Relaxed structures from a DFT study of Ni(iPr-amd)2 adsorbed on Al/Ni-terminated NiAl(110) precovered with 21.9 Ni per nm²

They can include metastable forms and reference structures, such as a clean host or a free molecule. Learned potentials proposed many of the starting structures, and made any amorphous part.

A slab (Al56C16H34N4Ni93), relaxed in rev-vdW-DF2 with the first 56 atoms held:
203
Lattice="14.112 0 0 -4.704 11.6418 0 0 0 27.5" pbc="T T F"
Ni 0 0 6
Ni 7.056 0 6
Al 4.704 0.832 6
Al 11.76 0.832 6
Ni 2.352 1.663 6
Ni 9.408 1.663 6
Al 0 2.495 6
Al 7.056 2.495 6
Ni 4.704 3.326 6
Ni 11.76 3.326 6
Al 2.352 4.158 6
Al 9.408 4.158 6
Ni 0 4.989 6
Ni 7.056 4.989 6
Al -2.352 5.821 6
Al 4.704 5.821 6
Ni 2.352 6.652 6
Ni 9.408 6.652 6
Al 0 7.484 6
Al 7.056 7.484 6
Ni -2.352 8.316 6
Ni 4.704 8.316 6
Al 2.352 9.147 6
Al 9.408 9.147 6
Ni 0 9.979 6
Ni 7.056 9.979 6
Al -2.352 10.81 6
Al 4.704 10.81 6
Ni 3.528 0 8.037
Ni 10.584 0 8.037
Al 1.176 0.832 8.037
Al 8.232 0.832 8.037
Ni 5.88 1.663 8.037
Ni 12.936 1.663 8.037
Al 3.528 2.495 8.037
Al 10.584 2.495 8.037
Ni 1.176 3.326 8.037
Ni 8.232 3.326 8.037
Al -1.176 4.158 8.037
Al 5.88 4.158 8.037
Ni 3.528 4.989 8.037
Ni 10.584 4.989 8.037
Al 1.176 5.821 8.037
Al 8.232 5.821 8.037
Ni -1.176 6.652 8.037
Ni 5.88 6.652 8.037
Al 3.528 7.484 8.037
Al 10.584 7.484 8.037
Ni 1.176 8.316 8.037
Ni 8.232 8.316 8.037
Al -1.176 9.147 8.037
Al 5.88 9.147 8.037
Ni -3.528 9.979 8.037
Ni 3.528 9.979 8.037
Al 1.176 10.81 8.037
Al 8.232 10.81 8.037
Al 4.712 0.821 10.049
Al 7.034 2.463 10.026
Ni 4.713 3.326 9.999
Ni 11.75 3.337 10.001
Al 9.428 4.186 10.021
Al -2.357 5.837 10.048
Al 7.043 7.475 10.037
Al -2.334 10.832 10.047
Al 4.712 10.822 10.041
Ni 0.024 0 10.108
Ni 7.068 0.007 10.135
Al 11.793 0.828 10.09
Ni 9.389 1.645 10.079
Ni 2.308 1.668 10.082
Al -0.053 2.435 10.062
Al 2.402 4.222 10.05
Ni 0.031 4.984 10.085
Ni 7.08 5.01 10.072
Al 4.672 5.834 10.079
Ni 9.392 6.647 10.13
Ni 2.322 6.656 10.126
Al -0.021 7.466 10.053
Ni 4.726 8.348 10.112
Ni -2.332 8.351 10.144
Al 9.415 9.142 10.067
Al 2.341 9.153 10.072
Ni -0.026 9.948 10.139
Ni 7.025 9.951 10.099
Ni 1.179 3.343 11.819
Ni 8.234 3.326 11.846
Ni 3.548 0.022 11.996
Ni 10.579 0.008 11.992
Ni 5.831 1.689 12.049
Al 10.579 2.49 12.008
Al 3.519 2.564 11.982
Al -1.165 4.062 12.006
Al 5.899 4.162 11.989
Ni 10.64 4.948 12.021
Ni -1.195 6.628 12.003
Ni 5.882 6.649 11.986
Ni 1.122 8.196 11.999
Ni 8.192 8.196 11.98
Ni -3.491 10.122 11.985
Ni 3.559 10.098 11.988
Al 10.58 7.532 12.125
Al 3.513 7.593 12.082
Al 8.226 10.695 12.06
Al 1.169 10.757 12.13
Ni 3.588 5.123 12.308
Al 8.209 0.92 12.362
Al 1.238 1.024 12.443
Al 8.263 5.736 12.361
Al -1.187 9.147 12.443
Al 5.874 9.149 12.417
Ni 12.835 1.483 12.453
Al 1.113 5.662 12.451
Ni 0.034 3.146 13.947
Ni 11.772 3.289 13.929
Ni 4.7 3.351 13.876
Ni 2.311 3.465 13.92
Ni 7.074 3.283 13.967
Ni 9.383 3.375 13.963
Ni 2.311 7.013 14.031
Ni 9.427 11.331 13.97
Ni 3.459 1.431 14.079
Ni 10.539 1.397 14.141
Ni -1.114 5.22 14.079
Ni 5.926 5.271 14.104
Ni 0 7.211 14.08
Ni 4.725 7.184 14.099
Ni 9.37 7.201 14.132
Ni 7.066 7.272 14.067
Ni 8.249 9.254 14.14
Ni 4.695 11.042 14.069
Ni -2.356 11.086 14.058
Ni 2.381 11.118 14.127
Ni 7.058 11.166 14.117
Ni -2.322 7.217 14.162
Ni 1.179 9.147 14.198
Ni 3.504 9.069 14.164
Ni -3.539 9.164 14.16
Ni -0.031 11.095 14.177
Ni 10.599 5.269 14.389
Ni 5.855 1.4 14.459
Ni 8.257 1.409 14.691
Ni 8.198 5.256 14.681
Ni 5.89 9.168 14.744
Ni 3.598 5.218 14.808
Ni -1.181 9.157 14.781
Ni 1.277 1.422 15.132
Ni 12.865 1.467 15.058
Ni 1.08 5.154 15.07
H 3.76 6.163 16.433
H 4.038 2.233 16.465
H 10.619 4.866 16.516
H 9.043 10.406 16.641
H 10.424 0.822 16.744
H 3.596 4.331 16.672
C 0.407 0.748 16.883
N 13.294 1.494 16.921
H -3.325 10.46 16.905
N 1.068 5.03 17.015
H 0.271 7.61 17.025
N 1.455 1.636 17.061
H 10.865 2.488 17.098
Ni 0.201 3.181 17.115
C 3.555 5.326 17.156
C -4.276 10.92 17.205
H 2.882 0.126 17.28
H 10.946 6.455 17.252
C 10.862 1.473 17.517
C 3.917 1.959 17.526
C 10.733 5.402 17.48
C -0.154 5.568 17.475
H -1.373 7.333 17.633
C 2.679 1.109 17.74
N -1.004 4.6 17.651
C -0.325 7.031 17.747
H 4.806 1.377 17.815
C 2.209 5.558 17.826
H 7.557 11.537 17.797
C 12.266 0.995 17.887
H 4.393 5.366 17.868
H 2.071 6.652 17.89
H 9.76 5.351 17.995
H 3.898 2.869 18.139
C 11.806 4.728 18.33
H 9.672 10.734 18.28
H 10.197 1.451 18.395
H 11.477 3.696 18.484
H 0.005 7.295 18.765
C 2.428 0.915 19.24
H 2.271 3.902 19.235
C 2.162 4.995 19.249
C 12.669 1.337 19.326
H 1.655 0.164 19.445
H 12.738 2.423 19.479
H 13.648 0.908 19.58
H 3.358 0.58 19.723
H 2.121 1.861 19.709
H 1.204 5.228 19.74
C 11.932 5.351 19.727
H -1.996 6.433 19.692
H 2.971 5.423 19.859
H 11.926 0.929 20.028
H -1.367 4.876 20.297
H 10.993 5.191 20.276

A slab (Al56C16H34N4Ni93, net moment 4.5 μB), relaxed in rev-vdW-DF2 with the first 56 atoms held:
203
Lattice="14.112 0 0 -4.704 11.6418 0 0 0 27.5" pbc="T T F"
Ni 0 0 6
Ni 7.056 0 6
Al 4.704 0.832 6
Al 11.76 0.832 6
Ni 2.352 1.663 6
Ni 9.408 1.663 6
Al 0 2.495 6
Al 7.056 2.495 6
Ni 4.704 3.326 6
Ni 11.76 3.326 6
Al 2.352 4.158 6
Al 9.408 4.158 6
Ni 0 4.989 6
Ni 7.056 4.989 6
Al -2.352 5.821 6
Al 4.704 5.821 6
Ni 2.352 6.652 6
Ni 9.408 6.652 6
Al 0 7.484 6
Al 7.056 7.484 6
Ni -2.352 8.316 6
Ni 4.704 8.316 6
Al 2.352 9.147 6
Al 9.408 9.147 6
Ni 0 9.979 6
Ni 7.056 9.979 6
Al -2.352 10.81 6
Al 4.704 10.81 6
Ni 3.528 0 8.037
Ni 10.584 0 8.037
Al 1.176 0.832 8.037
Al 8.232 0.832 8.037
Ni 5.88 1.663 8.037
Ni 12.936 1.663 8.037
Al 3.528 2.495 8.037
Al 10.584 2.495 8.037
Ni 1.176 3.326 8.037
Ni 8.232 3.326 8.037
Al -1.176 4.158 8.037
Al 5.88 4.158 8.037
Ni 3.528 4.989 8.037
Ni 10.584 4.989 8.037
Al 1.176 5.821 8.037
Al 8.232 5.821 8.037
Ni -1.176 6.652 8.037
Ni 5.88 6.652 8.037
Al 3.528 7.484 8.037
Al 10.584 7.484 8.037
Ni 1.176 8.316 8.037
Ni 8.232 8.316 8.037
Al -1.176 9.147 8.037
Al 5.88 9.147 8.037
Ni -3.528 9.979 8.037
Ni 3.528 9.979 8.037
Al 1.176 10.81 8.037
Al 8.232 10.81 8.037
Al 11.775 0.82 10.047
Al 7.011 2.434 10.048
Al -0.023 2.462 10.031
Ni 4.695 3.325 10.006
Ni 11.767 3.315 9.997
Al 2.374 4.184 10.024
Al 4.694 5.827 10.041
Al -0.01 7.469 10.04
Al 7.042 7.468 10.047
Al -2.337 10.822 10.043
Ni 0.022 0.01 10.138
Al 4.734 0.819 10.082
Ni 2.33 1.642 10.079
Ni 9.385 1.671 10.078
Al 9.453 4.215 10.067
Ni 0.018 5.002 10.077
Ni 7.097 4.986 10.076
Al 11.724 5.821 10.093
Ni 2.335 6.643 10.13
Ni 9.385 6.656 10.111
Ni -2.32 8.342 10.099
Ni 4.729 8.345 10.137
Al 2.359 9.14 10.066
Al 9.408 9.158 10.065
Ni -0.026 9.944 10.109
Ni 7.039 9.948 10.141
Al 4.724 10.828 10.051
Ni 2.382 11.638 10.123
Ni 1.181 3.325 11.848
Ni 8.215 3.305 11.839
Ni 3.529 0.004 12.003
Ni 10.622 0.022 11.986
Al 3.521 2.478 12.008
Al 10.567 2.602 12.004
Al 5.902 4.085 11.992
Al -1.17 4.152 12.003
Ni 3.584 4.949 12.036
Ni -1.173 6.642 11.989
Ni 5.845 6.633 11.974
Ni 1.143 8.2 11.982
Ni 8.208 8.2 11.984
Ni -3.483 10.104 11.99
Ni 3.564 10.086 11.989
Ni 12.873 1.69 12.056
Al 3.525 7.53 12.121
Al 10.596 7.603 12.062
Al 1.171 10.711 12.078
Al 8.247 10.758 12.126
Ni 5.868 1.561 12.259
Al 1.151 0.929 12.396
Al 8.307 0.968 12.412
Al 1.2 5.733 12.35
Al 8.19 5.668 12.374
Al -1.172 9.142 12.42
Al 5.884 9.148 12.429
Ni 10.691 5.17 12.484
Ni 4.721 3.284 13.898
Ni 11.754 3.354 13.936
Ni 7.101 3.177 13.997
Ni 0.026 3.254 13.962
Ni 2.336 3.353 13.972
Ni 9.382 3.512 13.961
Ni 5.92 5.235 14.048
Ni 9.399 6.982 13.979
Ni 7.047 7.238 14.006
Ni 4.717 11.059 14.039
Ni 2.391 11.268 14.01
Ni 10.535 1.422 14.054
Ni -1.127 5.247 14.119
Ni -2.353 7.124 14.119
Ni 0.005 7.248 14.062
Ni 2.316 7.175 14.124
Ni -2.356 11.026 14.082
Ni -0.013 11.112 14.137
Ni 9.45 11.104 14.143
Ni 3.49 1.378 14.152
Ni 4.725 7.206 14.157
Ni -3.538 9.048 14.155
Ni 3.516 9.145 14.189
Ni 8.256 9.134 14.182
Ni 1.194 9.22 14.16
Ni 7.036 11.079 14.153
Ni 3.543 5.25 14.429
Ni 12.922 1.382 14.462
Ni 1.214 1.393 14.74
Ni 1.15 5.232 14.671
Ni -1.181 9.124 14.749
Ni 5.835 1.409 14.806
Ni 5.886 9.139 14.777
Ni 8.079 5.296 14.971
Ni 8.36 1.377 15.051
Ni 10.644 5.175 15.095
Ni 8.311 3.382 16.27
H 5.35 5.156 16.29
H -1.032 5.252 16.377
H 10.736 2.202 16.732
H 6.013 11.3 16.675
N 8.747 1.653 16.906
N 8.121 5.184 16.927
N 10.45 5.597 16.948
H 4.788 0.257 17.018
H 8.181 7.87 17.041
H 3.88 10.683 16.997
H 5.825 3.682 17.198
C 9.211 6.017 17.205
C 5.664 4.767 17.276
H -2.306 7.206 17.288
C -1.282 5.32 17.45
H 2.16 10.624 17.399
C 10.147 1.621 17.464
C 10.806 0.247 17.602
C 7.739 0.934 17.649
H 4.202 1.852 17.554
H 9.848 8.031 17.616
C 11.599 6.19 17.684
H 6.717 6.559 17.738
C 8.942 7.42 17.7
C 3.126 11.064 17.693
H 11.881 0.4 17.787
H -1.453 4.296 17.817
C 6.912 5.474 17.775
C 4.52 0.857 17.905
H 4.836 4.953 17.979
H -0.41 5.748 17.967
N 6.811 1.634 18.188
H 3.66 0.37 18.39
H 5.693 11.309 18.442
H 9.793 3.384 18.694
H 8.567 7.471 18.731
H 3.36 10.711 18.711
C 10.17 2.358 18.807
C 5.699 0.979 18.876
H 11.202 2.399 19.187
H 7.323 3.947 19.248
C 7.217 5.04 19.216
C 11.352 6.249 19.198
H 1.269 11.606 19.222
H 10.551 6.936 19.493
H 9.55 1.838 19.555
H 11.106 5.245 19.576
H 8.139 5.496 19.604
H -1.839 6.582 19.698
H 4.996 2.817 19.795
H 6.387 5.332 19.877
C 5.322 1.812 20.101
H 4.5 1.331 20.652
H 6.179 1.922 20.782

A slab (Al56C16H34N4Ni93, net moment 3.4 μB), relaxed in rev-vdW-DF2 with the first 56 atoms held:
203
Lattice="14.112 0 0 -4.704 11.6418 0 0 0 27.5" pbc="T T F"
Ni 0 0 6
Ni 7.056 0 6
Al 4.704 0.832 6
Al 11.76 0.832 6
Ni 2.352 1.663 6
Ni 9.408 1.663 6
Al 0 2.495 6
Al 7.056 2.495 6
Ni 4.704 3.326 6
Ni 11.76 3.326 6
Al 2.352 4.158 6
Al 9.408 4.158 6
Ni 0 4.989 6
Ni 7.056 4.989 6
Al -2.352 5.821 6
Al 4.704 5.821 6
Ni 2.352 6.652 6
Ni 9.408 6.652 6
Al 0 7.484 6
Al 7.056 7.484 6
Ni -2.352 8.316 6
Ni 4.704 8.316 6
Al 2.352 9.147 6
Al 9.408 9.147 6
Ni 0 9.979 6
Ni 7.056 9.979 6
Al -2.352 10.81 6
Al 4.704 10.81 6
Ni 3.528 0 8.037
Ni 10.584 0 8.037
Al 1.176 0.832 8.037
Al 8.232 0.832 8.037
Ni 5.88 1.663 8.037
Ni 12.936 1.663 8.037
Al 3.528 2.495 8.037
Al 10.584 2.495 8.037
Ni 1.176 3.326 8.037
Ni 8.232 3.326 8.037
Al -1.176 4.158 8.037
Al 5.88 4.158 8.037
Ni 3.528 4.989 8.037
Ni 10.584 4.989 8.037
Al 1.176 5.821 8.037
Al 8.232 5.821 8.037
Ni -1.176 6.652 8.037
Ni 5.88 6.652 8.037
Al 3.528 7.484 8.037
Al 10.584 7.484 8.037
Ni 1.176 8.316 8.037
Ni 8.232 8.316 8.037
Al -1.176 9.147 8.037
Al 5.88 9.147 8.037
Ni -3.528 9.979 8.037
Ni 3.528 9.979 8.037
Al 1.176 10.81 8.037
Al 8.232 10.81 8.037
Al 11.776 0.821 10.05
Al -0.029 2.465 10.033
Al 7.025 2.454 10.014
Ni 4.698 3.321 10.008
Ni 11.757 3.315 10.01
Al 2.371 4.182 10.014
Al 4.7 5.834 10.046
Al -0.003 7.477 10.042
Al 7.041 7.471 10.039
Al -2.336 10.82 10.045
Ni 0.022 0.008 10.138
Al 4.717 0.815 10.059
Ni 2.316 1.642 10.077
Ni 9.399 1.674 10.082
Al 9.448 4.212 10.092
Ni 0.016 5.008 10.073
Ni 7.111 5.002 10.083
Al 11.722 5.823 10.093
Ni 2.339 6.641 10.132
Ni 9.386 6.652 10.114
Ni -2.323 8.344 10.105
Ni 4.729 8.343 10.141
Al 2.356 9.137 10.062
Al 9.405 9.155 10.073
Ni -0.023 9.949 10.127
Ni 7.038 9.95 10.138
Al 4.723 10.822 10.062
Ni 2.369 11.63 10.113
Ni 1.183 3.333 11.845
Ni 8.198 3.255 11.861
Ni 3.534 0.004 12.008
Ni 10.634 0.033 11.997
Al 3.51 2.478 12.001
Al 10.548 2.594 12.041
Al 5.882 4.145 11.975
Al -1.164 4.154 11.999
Ni 3.551 4.951 12.017
Ni -1.165 6.653 11.978
Ni 5.877 6.652 11.993
Ni 1.163 8.224 11.989
Ni 8.188 8.159 11.986
Ni 3.548 10.025 11.99
Ni -3.478 10.111 11.996
Ni 5.871 1.659 12.08
Ni 12.869 1.694 12.06
Al 3.542 7.502 12.137
Al 10.575 7.618 12.076
Al 8.25 10.748 12.122
Al 1.167 10.757 12.108
Al 8.257 0.845 12.249
Al 1.15 0.936 12.391
Al 8.201 5.618 12.449
Al 1.194 5.748 12.351
Al -1.165 9.148 12.424
Al 5.887 9.153 12.441
Ni 10.735 5.21 12.483
Ni 4.708 3.337 13.865
Ni 11.77 3.38 13.939
Ni 0.04 3.275 13.964
Ni 2.344 3.372 13.972
Ni 7.088 3.368 13.961
Ni 9.408 3.643 13.973
Ni 9.408 6.935 14.026
Ni 4.731 11.092 14.04
Ni 3.502 1.396 14.145
Ni 10.572 1.459 14.117
Ni -1.108 5.268 14.11
Ni 5.913 5.29 14.083
Ni -2.334 7.15 14.095
Ni 2.325 7.201 14.142
Ni 7.081 7.229 14.064
Ni 0.017 7.259 14.053
Ni 8.262 9.148 14.149
Ni -2.348 11.035 14.087
Ni 9.46 11.121 14.133
Ni 2.408 11.195 14.062
Ni 4.744 7.241 14.194
Ni -3.539 9.05 14.165
Ni 1.196 9.221 14.179
Ni 3.539 9.155 14.223
Ni -0.009 11.116 14.178
Ni 7.054 11.105 14.158
Ni 3.545 5.285 14.408
Ni 5.887 1.447 14.509
Ni 12.946 1.405 14.468
Ni 8.306 1.519 14.517
Ni 1.231 1.409 14.735
Ni 1.164 5.253 14.675
Ni -1.178 9.133 14.754
Ni 5.906 9.172 14.781
Ni 10.757 5.243 15.139
Ni 8.098 5.273 15.184
H 8.57 7.817 16.499
H -1.233 7.001 16.621
H 8.341 0.751 16.7
H 5.084 5.223 16.657
H 12.663 0.998 16.831
H 4.916 3.479 16.927
H -0.531 2.964 17.035
H -0.51 4.723 16.958
H 6.065 1.835 17.076
N 10.959 5.072 17.055
N 7.751 5.335 17.113
C 6.874 4.26 17.346
C 5.384 4.393 17.317
H 6.293 6.801 17.33
C 11.688 3.907 17.411
Ni 9.284 4.101 17.375
H 10.257 1.015 17.534
C -0.934 3.871 17.501
H 10.472 7.009 17.488
C 8.145 7.826 17.515
H 2.419 11.426 17.537
C 7.757 0.678 17.635
N 10.81 2.978 17.632
N 7.565 3.18 17.596
H 7.522 8.73 17.593
C -1.525 6.966 17.683
C 6.874 1.898 17.837
C 7.281 6.599 17.781
C 12.346 0.945 17.887
C 11.218 6.303 17.869
H -1.596 8.006 18.039
C 10.986 1.604 18.108
H 7.539 11.517 18.128
H 8.957 7.922 18.25
H 4.974 4.587 18.321
H -0.728 6.472 18.256
H 8.439 0.526 18.482
H 13.137 1.361 18.527
H -0.599 3.905 18.552
C 6.253 1.872 19.237
C 7.102 6.415 19.292
H 5.731 0.916 19.392
H 5.53 2.683 19.392
C 10.962 6.032 19.353
H 9.993 5.533 19.507
C 10.598 1.579 19.592
H 6.445 5.574 19.551
H 6.66 7.329 19.719
H 9.622 2.058 19.755
H 11.746 5.383 19.776
H 8.072 6.251 19.782
H 10.968 6.976 19.918
H 10.549 0.543 19.956
H 7.041 1.961 20.002
H 11.349 2.121 20.188

A slab (Al56C16H34N4Ni93, net moment 3.5 μB), relaxed in rev-vdW-DF2 with the first 56 atoms held:
203
Lattice="14.112 0 0 -4.704 11.6418 0 0 0 27.5" pbc="T T F"
Ni 0 0 6
Ni 7.056 0 6
Al 4.704 0.832 6
Al 11.76 0.832 6
Ni 2.352 1.663 6
Ni 9.408 1.663 6
Al 0 2.495 6
Al 7.056 2.495 6
Ni 4.704 3.326 6
Ni 11.76 3.326 6
Al 2.352 4.158 6
Al 9.408 4.158 6
Ni 0 4.989 6
Ni 7.056 4.989 6
Al -2.352 5.821 6
Al 4.704 5.821 6
Ni 2.352 6.652 6
Ni 9.408 6.652 6
Al 0 7.484 6
Al 7.056 7.484 6
Ni -2.352 8.316 6
Ni 4.704 8.316 6
Al 2.352 9.147 6
Al 9.408 9.147 6
Ni 0 9.979 6
Ni 7.056 9.979 6
Al -2.352 10.81 6
Al 4.704 10.81 6
Ni 3.528 0 8.037
Ni 10.584 0 8.037
Al 1.176 0.832 8.037
Al 8.232 0.832 8.037
Ni 5.88 1.663 8.037
Ni 12.936 1.663 8.037
Al 3.528 2.495 8.037
Al 10.584 2.495 8.037
Ni 1.176 3.326 8.037
Ni 8.232 3.326 8.037
Al -1.176 4.158 8.037
Al 5.88 4.158 8.037
Ni 3.528 4.989 8.037
Ni 10.584 4.989 8.037
Al 1.176 5.821 8.037
Al 8.232 5.821 8.037
Ni -1.176 6.652 8.037
Ni 5.88 6.652 8.037
Al 3.528 7.484 8.037
Al 10.584 7.484 8.037
Ni 1.176 8.316 8.037
Ni 8.232 8.316 8.037
Al -1.176 9.147 8.037
Al 5.88 9.147 8.037
Ni -3.528 9.979 8.037
Ni 3.528 9.979 8.037
Al 1.176 10.81 8.037
Al 8.232 10.81 8.037
Ni 0.004 0.004 10.009
Ni 7.059 0.011 10.01
Al 4.736 0.865 10.04
Al 11.791 0.874 10.016
Al 2.334 4.148 10.044
Al 0.002 7.493 10.041
Al 7.071 7.498 10.038
Al 9.41 9.134 10.046
Al -2.37 10.789 10.013
Ni 2.389 1.685 10.079
Ni 9.413 1.65 10.081
Al -0.013 2.51 10.06
Al 7.035 2.502 10.051
Ni 4.68 3.32 10.135
Ni 11.744 3.341 10.107
Al 9.388 4.147 10.061
Ni 0.023 5.02 10.123
Ni 7.073 5.018 10.134
Al -2.356 5.835 10.058
Al 4.706 5.816 10.072
Ni 2.323 6.625 10.105
Ni 9.382 6.627 10.142
Ni -2.34 8.329 10.132
Ni 4.727 8.319 10.115
Al 2.39 9.147 10.093
Ni -0.014 9.964 10.074
Ni 7 9.968 10.085
Al 4.666 10.758 10.095
Ni -1.184 11.634 11.847
Ni 10.619 0.077 11.868
Al 8.266 0.726 12.043
Al 1.19 0.848 12.002
Ni 1.17 3.321 12.007
Ni 8.176 3.291 11.99
Ni 3.474 4.854 11.994
Ni 10.568 4.952 11.985
Ni -1.166 6.744 11.987
Ni 5.926 6.814 11.986
Ni 1.165 8.318 11.976
Ni 8.232 8.318 11.996
Ni -3.551 10.021 12.012
Al 1.163 10.82 12.002
Al 8.229 10.823 11.979
Ni 5.951 1.645 12.09
Ni 12.943 1.671 12.088
Al -1.165 4.213 12.101
Al 5.859 4.229 12.114
Al 3.539 7.348 12.076
Al 10.569 7.472 12.141
Al 10.556 2.492 12.225
Al -1.196 9.218 12.348
Al 3.548 2.385 12.395
Al 1.165 5.822 12.416
Al 8.227 5.816 12.435
Al 5.908 9.353 12.457
Ni 3.369 9.754 12.489
Ni 9.402 11.626 13.868
Ni 4.664 0.053 13.971
Ni 11.704 3.764 14.047
Ni 9.379 3.871 14.021
Ni -0.019 7.705 14.047
Ni 4.703 8.03 14.032
Ni 4.7 11.306 13.971
Ni -2.345 11.593 13.971
Ni 2.341 11.582 13.952
Ni 7.023 11.586 13.969
Ni 1.2 1.925 14.147
Ni 8.24 1.861 14.109
Ni 4.653 3.831 14.121
Ni 2.347 3.926 14.088
Ni 7.052 3.851 14.143
Ni 5.847 5.812 14.143
Ni 7.029 7.733 14.067
Ni -2.327 7.759 14.149
Ni 2.334 7.814 14.088
Ni 1.106 9.697 14.108
Ni 8.199 9.669 14.091
Ni 0.005 3.843 14.174
Ni -1.197 5.74 14.173
Ni 10.572 5.804 14.225
Ni 3.539 5.91 14.162
Ni 9.366 7.717 14.198
Ni -3.546 9.675 14.399
Ni 10.507 1.798 14.48
Ni 5.872 1.91 14.519
Ni 12.926 1.871 14.522
Ni 3.469 1.913 14.749
Ni 1.175 5.828 14.743
Ni -1.167 9.712 14.669
Ni 8.202 5.784 14.772
Ni 3.352 9.718 15.156
Ni 6.013 9.691 15.203
H 5.644 7.093 16.512
H 1.211 7.83 16.547
H 10.242 2.41 16.643
H 9.028 9.822 16.724
H 0.462 10.104 16.85
H 9.076 11.588 16.82
H 6.56 2.32 16.924
H 12.585 1.518 17.116
N 6.36 9.614 17.131
N 3.147 9.723 17.076
H 5.2 0.181 17.269
H 8.228 2.769 17.297
H 3.649 7.747 17.319
H 7.873 8.193 17.275
C 8.681 10.686 17.309
H 11.395 3.516 17.408
C 7.186 10.729 17.366
C 6.061 7.115 17.53
C 2.361 10.802 17.542
Ni 4.773 10.758 17.494
C 10.817 2.594 17.57
H 6.703 6.226 17.634
C 1.539 7.787 17.598
C 0.867 10.831 17.567
N 11.147 0.12 17.659
C 7.268 2.503 17.752
C 2.92 8.419 17.786
C 6.899 8.363 17.77
N 7.868 0.097 17.942
C 11.764 1.443 17.861
H 1.607 6.723 17.879
H 0.766 8.248 18.229
H 6.895 3.368 18.324
H 5.248 7.022 18.263
H 9.122 10.628 18.317
H 10.11 2.77 18.39
H 0.476 10.596 18.572
C 7.363 1.278 18.659
H 6.337 1.038 18.989
C 12.358 1.563 19.268
C 7.137 8.544 19.273
C 3.222 8.565 19.28
H 12.822 2.553 19.39
H 4.198 9.042 19.446
H 13.124 0.801 19.461
H 7.809 9.381 19.506
H 9.261 1.577 19.693
H 7.591 7.628 19.681
H 3.222 7.577 19.764
H 6.189 8.714 19.802
H 2.455 9.181 19.777
C 8.195 1.476 19.926
H 11.568 1.457 20.028
H 7.864 2.379 20.459
H 8.08 0.612 20.598
